Relaxed structures from a DFT study of interstitial H next to interstitial H in HfSiO4 (I41/amd)

They can include metastable forms, forms that only their symmetry keeps from distorting, and reference structures, such as a clean host or a free molecule. Many lattices were held, and may come from another functional. Learned potentials proposed many of the starting structures, and made any amorphous part.

A supercell with the defect (2 H, 16 Hf, 64 O and 16 Si atoms, charge -2), relaxed in r2SCAN:
98
Lattice="-6.5812 -6.5812 -5.9708 -6.5812 6.5812 5.9708 -6.5812 6.5812 -5.9708" pbc="T T T"
O -13.393 0.384 -10.827
Si -12.993 1.584 -9.765
O -14.292 1.648 -8.661
O -11.935 1.63 -8.498
Hf -9.816 1.629 -8.214
O -9.891 -2.866 -7.791
O -9.875 3.716 -7.8
O -16.449 3.805 -7.758
O -9.883 -0.442 -7.715
O -13.163 3.736 -7.122
Si -9.881 -1.674 -6.687
Hf -13.149 1.648 -6.742
Si -9.889 4.929 -6.725
Si -16.513 5.104 -6.654
O -11.089 1.667 -6.261
O -8.637 1.661 -6.295
H -16.869 6.602 -5.904
O -8.672 4.915 -5.655
O -11.1 -1.683 -5.622
O -8.655 -1.676 -5.628
O -17.714 4.706 -5.591
O -15.246 4.931 -5.622
O -11.102 4.94 -5.646
Hf -6.583 -1.674 -5.225
Si -9.858 1.658 -5.224
Hf -13.191 4.933 -5.223
Hf -6.592 4.925 -5.224
O -6.586 -3.729 -4.826
O -13.2 0.416 -4.826
O -6.576 0.414 -4.802
O -6.601 2.845 -4.793
O -13.193 2.861 -4.82
O -13.169 7.007 -4.781
H -18.078 7.811 -4.544
O -9.849 0.427 -4.187
O -9.854 2.879 -4.153
O -9.854 7.024 -4.159
O -16.132 6.989 -3.932
Si -13.19 1.635 -3.761
Hf -9.868 -1.633 -3.707
Si -6.587 1.627 -3.723
Hf -16.438 4.941 -3.696
Hf -9.863 4.965 -3.741
Si -13.133 8.233 -3.713
O -5.364 -1.662 -3.316
O -7.781 -1.646 -3.326
O -14.365 4.895 -3.307
O -11.94 4.942 -3.312
O -7.791 4.915 -3.321
O -5.368 4.997 -3.299
O -14.382 1.625 -2.657
O -11.958 1.634 -2.733
O -5.375 1.632 -2.652
O -11.891 8.24 -2.664
O -7.8 1.642 -2.648
O -14.295 8.284 -2.589
Si -6.581 -1.646 -2.239
Hf -3.313 1.623 -2.239
Hf -9.888 1.7 -2.234
Si -13.156 4.942 -2.239
Si -6.589 4.935 -2.234
Hf -9.794 8.303 -2.239
O -9.887 -0.419 -1.949
O -9.813 3.803 -1.888
O -3.302 -0.439 -1.826
O -9.857 6.207 -1.813
O -6.597 -0.429 -1.161
O -13.203 3.733 -1.17
O -6.582 3.712 -1.167
O -13.156 6.158 -1.166
O -13.183 10.307 -1.156
O -6.607 6.132 -1.145
Hf -13.157 1.66 -0.781
Si -9.865 4.965 -0.764
Hf -6.684 1.642 -0.717
Hf -13.132 8.235 -0.737
O -11.108 1.967 -0.545
O -2.111 1.683 -0.367
O -8.724 1.645 -0.322
O -4.541 1.647 -0.31
O -11.074 8.244 -0.319
O -8.65 8.246 -0.34
O -11.09 4.929 0.303
O -8.66 4.921 0.325
Si -10.101 1.416 0.747
Si -3.3 1.658 0.738
Hf -6.589 4.927 0.747
Si -9.859 8.216 0.755
O -6.595 2.856 1.169
O -9.871 2.792 1.816
O -3.27 2.866 1.833
O -9.869 6.975 1.804
O -9.833 9.405 1.86
Hf -9.874 4.832 2.21
O -5.384 4.91 2.638
O -7.804 4.934 2.66
Si -6.581 4.928 3.728
O -6.519 6.149 4.792

A supercell with the defect (2 H, 16 Hf, 64 O and 16 Si atoms, charge -2), relaxed in HSE06:
98
Lattice="-6.5812 -6.5812 -5.9708 -6.5812 6.5812 5.9708 -6.5812 6.5812 -5.9708" pbc="T T T"
O -13.383 0.385 -10.827
Si -12.997 1.586 -9.764
O -14.291 1.648 -8.658
O -11.939 1.627 -8.5
Hf -9.817 1.628 -8.216
O -9.889 -2.864 -7.792
O -9.874 3.72 -7.802
O -16.45 3.807 -7.761
O -9.884 -0.446 -7.717
O -13.162 3.739 -7.121
Si -9.88 -1.675 -6.686
Hf -13.149 1.648 -6.744
Si -9.888 4.93 -6.725
Si -16.511 5.1 -6.655
O -11.088 1.665 -6.265
O -8.641 1.66 -6.296
H -16.864 6.604 -5.901
O -8.674 4.916 -5.652
O -11.097 -1.684 -5.619
O -8.657 -1.678 -5.626
O -17.713 4.715 -5.592
O -15.248 4.93 -5.618
O -11.099 4.941 -5.644
Hf -6.583 -1.675 -5.224
Si -9.86 1.657 -5.224
Hf -13.191 4.934 -5.224
Hf -6.59 4.926 -5.224
O -6.586 -3.732 -4.829
O -13.2 0.42 -4.829
O -6.576 0.417 -4.804
O -6.6 2.842 -4.796
O -13.193 2.86 -4.822
O -13.169 7.011 -4.784
H -18.075 7.815 -4.547
O -9.852 0.429 -4.183
O -9.857 2.876 -4.152
O -9.855 7.026 -4.156
O -16.136 6.991 -3.927
Si -13.191 1.636 -3.762
Hf -9.869 -1.633 -3.704
Si -6.586 1.628 -3.723
Hf -16.437 4.944 -3.695
Hf -9.863 4.964 -3.74
Si -13.133 8.233 -3.714
O -5.367 -1.662 -3.318
O -7.778 -1.646 -3.327
O -14.362 4.899 -3.308
O -11.943 4.945 -3.315
O -7.789 4.916 -3.322
O -5.37 4.991 -3.3
O -14.38 1.627 -2.656
O -11.962 1.633 -2.73
O -5.376 1.632 -2.651
O -11.895 8.24 -2.662
O -7.797 1.642 -2.646
O -14.293 8.282 -2.587
Si -6.581 -1.645 -2.239
Hf -3.313 1.622 -2.239
Hf -9.888 1.699 -2.231
Si -13.154 4.943 -2.238
Si -6.588 4.934 -2.234
Hf -9.797 8.301 -2.239
O -9.888 -0.422 -1.947
O -9.816 3.804 -1.891
O -3.303 -0.441 -1.827
O -9.858 6.203 -1.815
O -6.598 -0.431 -1.159
O -13.198 3.735 -1.169
O -6.583 3.714 -1.164
O -13.154 6.155 -1.162
O -13.182 10.309 -1.155
O -6.604 6.129 -1.143
Hf -13.154 1.66 -0.782
Si -9.865 4.964 -0.763
Hf -6.686 1.643 -0.717
Hf -13.134 8.235 -0.737
O -11.107 1.961 -0.549
O -2.112 1.68 -0.367
O -8.725 1.647 -0.326
O -4.537 1.648 -0.312
O -11.072 8.242 -0.322
O -8.654 8.247 -0.343
O -11.086 4.928 0.307
O -8.662 4.92 0.327
Si -10.1 1.417 0.747
Si -3.3 1.657 0.739
Hf -6.589 4.928 0.747
Si -9.86 8.217 0.755
O -6.596 2.854 1.167
O -9.87 2.791 1.82
O -3.27 2.863 1.837
O -9.869 6.98 1.806
O -9.837 9.404 1.861
Hf -9.874 4.83 2.21
O -5.388 4.913 2.637
O -7.802 4.934 2.657
Si -6.583 4.928 3.728
O -6.526 6.146 4.794

A supercell with the defect (2 H, 16 Hf, 64 O and 16 Si atoms, charge -2), relaxed in PBEsol:
98
Lattice="-6.5812 -6.5812 -5.9708 -6.5812 6.5812 5.9708 -6.5812 6.5812 -5.9708" pbc="T T T"
O -13.412 0.384 -10.84
Si -12.992 1.582 -9.765
O -14.293 1.647 -8.652
O -11.932 1.635 -8.488
Hf -9.818 1.63 -8.212
O -9.894 -2.868 -7.802
O -9.875 3.713 -7.809
O -16.45 3.805 -7.767
O -9.888 -0.439 -7.73
O -13.163 3.734 -7.112
Si -9.882 -1.673 -6.689
Hf -13.15 1.649 -6.738
Si -9.889 4.929 -6.725
Si -16.516 5.105 -6.654
O -11.09 1.666 -6.271
O -8.633 1.66 -6.304
H -16.886 6.59 -5.909
O -11.102 -1.682 -5.614
O -8.653 -1.674 -5.622
O -17.714 4.685 -5.58
O -15.243 4.927 -5.613
O -11.104 4.943 -5.636
O -8.669 4.912 -5.646
Hf -6.583 -1.675 -5.225
Si -9.857 1.66 -5.224
Hf -13.192 4.934 -5.222
Hf -6.59 4.926 -5.224
O -6.59 -3.727 -4.835
O -13.198 0.415 -4.834
O -6.574 0.412 -4.812
O -6.605 2.847 -4.801
O -13.19 2.864 -4.826
O -13.168 7.006 -4.791
H -18.088 7.793 -4.539
O -9.85 0.427 -4.177
O -9.857 2.883 -4.144
O -9.853 7.024 -4.148
O -16.122 6.99 -3.933
Si -13.19 1.635 -3.759
Hf -9.867 -1.633 -3.71
Si -6.588 1.627 -3.723
Hf -16.44 4.942 -3.7
Hf -9.863 4.968 -3.741
Si -13.132 8.233 -3.713
O -5.361 -1.661 -3.325
O -7.783 -1.646 -3.336
O -14.368 4.895 -3.316
O -11.938 4.944 -3.322
O -7.794 4.915 -3.33
O -5.367 5.005 -3.312
O -11.956 1.629 -2.718
O -11.888 8.24 -2.654
O -14.384 1.622 -2.646
O -7.804 1.641 -2.639
O -5.375 1.633 -2.64
O -14.298 8.287 -2.58
Si -6.581 -1.646 -2.239
Hf -3.312 1.623 -2.239
Hf -9.887 1.699 -2.235
Si -13.156 4.942 -2.239
Si -6.589 4.937 -2.235
Hf -9.793 8.305 -2.239
O -9.881 -0.415 -1.959
O -9.812 3.799 -1.897
O -3.302 -0.439 -1.837
O -9.858 6.209 -1.824
O -6.597 -0.426 -1.152
O -13.203 3.729 -1.161
O -6.578 3.71 -1.159
O -13.154 6.159 -1.155
O -6.607 6.136 -1.135
O -13.184 10.304 -1.147
Hf -13.156 1.658 -0.777
Si -9.865 4.966 -0.764
Hf -6.682 1.642 -0.718
Hf -13.13 8.235 -0.736
O -11.108 1.975 -0.544
O -2.109 1.686 -0.377
O -8.722 1.644 -0.329
O -4.544 1.646 -0.32
O -11.074 8.244 -0.33
O -8.646 8.248 -0.348
O -11.092 4.929 0.314
O -8.658 4.92 0.334
Si -10.094 1.423 0.747
Si -3.3 1.659 0.738
Hf -6.589 4.928 0.747
Si -9.858 8.216 0.756
O -6.597 2.859 1.159
O -9.872 2.795 1.823
O -3.269 2.871 1.841
O -9.871 6.973 1.814
O -9.831 9.407 1.871
Hf -9.874 4.835 2.212
O -5.381 4.91 2.629
O -7.806 4.939 2.652
Si -6.58 4.927 3.728
O -6.513 6.149 4.805

A supercell with the defect (2 H, 16 Hf, 64 O and 16 Si atoms, charge -2), relaxed in RPBE:
98
Lattice="-6.5812 -6.5812 -5.9708 -6.5812 6.5812 5.9708 -6.5812 6.5812 -5.9708" pbc="T T T"
O -13.423 0.383 -10.829
Si -12.991 1.578 -9.764
O -14.295 1.649 -8.661
O -11.928 1.628 -8.497
Hf -9.815 1.629 -8.215
O -9.899 -2.869 -7.795
O -9.878 3.709 -7.8
O -16.449 3.802 -7.758
O -9.888 -0.434 -7.719
O -13.162 3.73 -7.122
Si -9.882 -1.673 -6.69
Hf -13.148 1.649 -6.738
Si -9.89 4.929 -6.725
Si -16.519 5.106 -6.655
O -11.094 1.669 -6.261
O -8.63 1.662 -6.294
H -16.903 6.592 -5.906
O -8.665 4.912 -5.659
O -11.105 -1.682 -5.624
O -8.649 -1.676 -5.633
O -17.715 4.674 -5.59
O -15.241 4.932 -5.628
O -11.108 4.942 -5.644
Hf -6.582 -1.675 -5.225
Si -9.857 1.66 -5.224
Hf -13.191 4.934 -5.223
Hf -6.59 4.927 -5.224
O -6.584 -3.725 -4.82
O -13.197 0.411 -4.824
O -6.575 0.409 -4.804
O -13.191 2.868 -4.815
O -6.604 2.852 -4.789
O -13.165 7.002 -4.778
H -18.087 7.775 -4.542
O -9.848 0.422 -4.188
O -9.856 2.887 -4.153
O -9.853 7.021 -4.159
O -16.105 6.987 -3.942
Si -13.189 1.635 -3.758
Hf -9.868 -1.632 -3.71
Si -6.588 1.626 -3.722
Hf -16.44 4.942 -3.702
Hf -9.862 4.969 -3.742
Si -13.129 8.234 -3.713
O -5.358 -1.659 -3.316
O -7.786 -1.646 -3.326
O -14.372 4.89 -3.307
O -11.934 4.941 -3.309
O -7.796 4.914 -3.322
O -5.363 5.017 -3.304
O -14.386 1.617 -2.654
O -11.95 1.629 -2.728
O -5.37 1.631 -2.651
O -11.882 8.242 -2.664
O -7.807 1.638 -2.648
O -14.298 8.295 -2.588
Si -6.58 -1.645 -2.239
Hf -3.313 1.622 -2.239
Hf -9.887 1.702 -2.232
Si -13.156 4.941 -2.239
Si -6.588 4.937 -2.235
Hf -9.789 8.309 -2.239
O -9.887 -0.412 -1.951
O -9.803 3.799 -1.889
O -3.303 -0.435 -1.825
O -9.856 6.216 -1.814
O -6.594 -0.423 -1.161
O -13.208 3.726 -1.17
O -6.573 3.706 -1.172
O -13.157 6.164 -1.168
O -13.185 10.302 -1.155
O -6.611 6.138 -1.143
Hf -13.156 1.657 -0.775
Si -9.864 4.968 -0.765
Hf -6.687 1.641 -0.716
Hf -13.129 8.236 -0.736
O -11.111 1.992 -0.535
O -2.107 1.691 -0.369
O -8.723 1.638 -0.318
O -4.55 1.647 -0.31
O -11.077 8.244 -0.318
O -8.642 8.249 -0.337
O -11.096 4.932 0.301
O -8.655 4.916 0.326
Si -10.105 1.411 0.747
Si -3.302 1.66 0.736
Hf -6.589 4.928 0.747
Si -9.857 8.214 0.757
O -6.601 2.862 1.167
O -9.879 2.793 1.812
O -3.268 2.874 1.831
O -9.87 6.966 1.803
O -9.826 9.409 1.862
Hf -9.875 4.83 2.21
O -5.378 4.905 2.637
O -7.811 4.944 2.665
Si -6.579 4.928 3.729
O -6.5 6.153 4.797
